Relaxed structures: P-31c Ti6O(0001) on Fm-3m K2S(111)

1 cell of Ti6O(0001) on 1 of K2S(111), with [2-1-10] along [10-1]; the film is strained by +2.2% and +2.2% in the plane and −0.8% along its normal. The learned potential PET-MAD placed the film on the substrate, for up to three pairs of terminations. DFT then relaxed up to 6 Å on each side of the interface, with the rest of the substrate held and the rest of the film rigid, and the same atoms of each slab alone.

The interface (10 K, 3 O, 5 S and 18 Ti atoms), relaxed in r2SCAN+rVV10:
36
Lattice="5.2082 0 0 -2.6041 4.5104 0 0 0 46.08" pbc="T T F"
K 2.608 1.509 6.526
S 0.006 3.012 7.577
K 0.011 0.009 8.658
K -0.004 3.005 10.778
S 0 0 11.82
K 2.604 1.503 12.883
K 0 0 15.009
S 2.604 1.503 16.073
K 0 3.007 17.136
K 2.604 1.503 19.262
S 0 3.007 20.325
K 0.005 0 21.144
K 0.033 3.005 23.568
S -2.568 4.508 24.178
K 2.638 1.503 24.267
Ti -2.561 4.506 26.666
Ti 0.028 3.013 27.245
Ti 2.639 1.503 27.327
Ti -0.807 1.425 29.33
Ti 1.768 3.112 29.321
Ti -0.9 4.494 29.333
O 3.432 0.016 30.559
Ti 5.169 0.005 31.759
Ti 2.609 1.502 31.764
Ti -0.007 3.048 31.773
Ti 1.717 0.041 33.988
Ti -0.851 1.516 33.989
Ti 1.718 2.998 33.987
O 0.859 1.52 35.209
Ti 0.006 0.029 36.413
Ti 2.569 1.51 36.415
Ti 0.003 3.001 36.412
Ti 1.803 0.008 38.626
Ti 4.289 1.449 38.616
Ti 1.69 3.087 38.618
O 3.463 0.011 39.609

The slab of Fm-3m K2S(111) alone (10 K and 5 S atoms), relaxed in r2SCAN+rVV10:
15
Lattice="5.2082 0 0 -2.6041 4.5104 0 0 0 33.6" pbc="T T F"
K 2.608 1.509 7.264
S 0.006 3.012 8.316
K 0.011 0.009 9.397
K -0.004 3.005 11.517
S 0 0 12.558
K 2.604 1.503 13.622
K 0 0 15.748
S 2.604 1.503 16.811
K 0 3.007 17.874
K 2.604 1.503 20
S 0 3.007 21.063
K 0.003 0.001 22.097
K 0.012 3.02 24.211
S 0.003 0.01 25.292
K 2.614 1.514 26.336

The strained slab of P-31c Ti6O(0001) alone (3 O and 18 Ti atoms), relaxed in r2SCAN+rVV10:
21
Lattice="5.2082 0 0 -2.6041 4.5104 0 0 0 25.6" pbc="T T F"
Ti 0.025 0.009 6.599
Ti 2.61 1.524 6.595
Ti 0.006 3.004 6.593
Ti 1.784 0.008 8.734
Ti 4.334 1.484 8.734
Ti 1.736 3.046 8.735
O 3.486 0.009 9.969
Ti 5.2 0.005 11.178
Ti 2.638 1.5 11.176
Ti 0.022 3.043 11.181
Ti 1.738 0.04 13.406
Ti -0.83 1.515 13.407
Ti 1.739 2.997 13.405
O 0.88 1.52 14.627
Ti 0.027 0.028 15.831
Ti 2.59 1.509 15.833
Ti 0.024 3 15.83
Ti 1.824 0.008 18.044
Ti 4.31 1.449 18.034
Ti 1.711 3.086 18.036
O 3.484 0.01 19.027

The interface (10 K, 3 O, 5 S and 18 Ti atoms), relaxed in r2SCAN+rVV10:
36
Lattice="5.2082 0 0 -2.6041 4.5104 0 0 0 48" pbc="T T F"
K 2.608 1.509 7.032
S 0.006 3.012 8.084
K 0.011 0.009 9.164
K -0.004 3.005 11.284
S 0 0 12.326
K 2.604 1.503 13.389
K 0 0 15.516
S 2.604 1.503 16.579
K 0 3.007 17.642
K 2.604 1.503 19.768
S 0 3.007 20.831
K 5.205 0.002 21.876
K -0.031 3.027 24.024
S 5.172 0.02 25.059
K 2.566 1.524 25.949
O 2.359 1.669 28.546
Ti 1.51 0.222 29.514
Ti 4.031 1.679 29.531
Ti 1.514 3.127 29.507
Ti 3.201 0.145 31.704
Ti 0.612 1.705 31.706
Ti 3.243 3.178 31.703
O -0.257 3.177 32.927
Ti 1.49 0.145 34.139
Ti 4.106 1.696 34.141
Ti 1.447 3.183 34.145
Ti 3.206 0.202 36.37
Ti 0.641 1.666 36.374
Ti 3.198 3.153 36.371
O 2.347 1.675 37.596
Ti 1.497 0.191 38.802
Ti 4.052 1.668 38.799
Ti 1.494 3.152 38.797
Ti 3.219 0.157 40.966
Ti 0.593 1.671 40.964
Ti 3.218 3.176 40.965

The strained slab of P-31c Ti6O(0001) alone (3 O and 18 Ti atoms), relaxed in r2SCAN+rVV10:
21
Lattice="5.2082 0 0 -2.6041 4.5104 0 0 0 25.6" pbc="T T F"
O 2.34 1.677 6.603
Ti 1.497 0.24 7.57
Ti 4.011 1.677 7.569
Ti 1.515 3.134 7.566
Ti 3.193 0.156 9.762
Ti 0.599 1.711 9.762
Ti 3.237 3.183 9.76
O -0.263 3.186 10.983
Ti 1.483 0.154 12.195
Ti 4.099 1.704 12.197
Ti 1.44 3.191 12.201
Ti 3.199 0.21 14.426
Ti 0.633 1.675 14.431
Ti 3.19 3.162 14.427
O 2.34 1.684 15.652
Ti 1.49 0.199 16.858
Ti 4.045 1.677 16.855
Ti 1.487 3.16 16.853
Ti 3.212 0.165 19.023
Ti 0.586 1.679 19.02
Ti 3.211 3.184 19.02
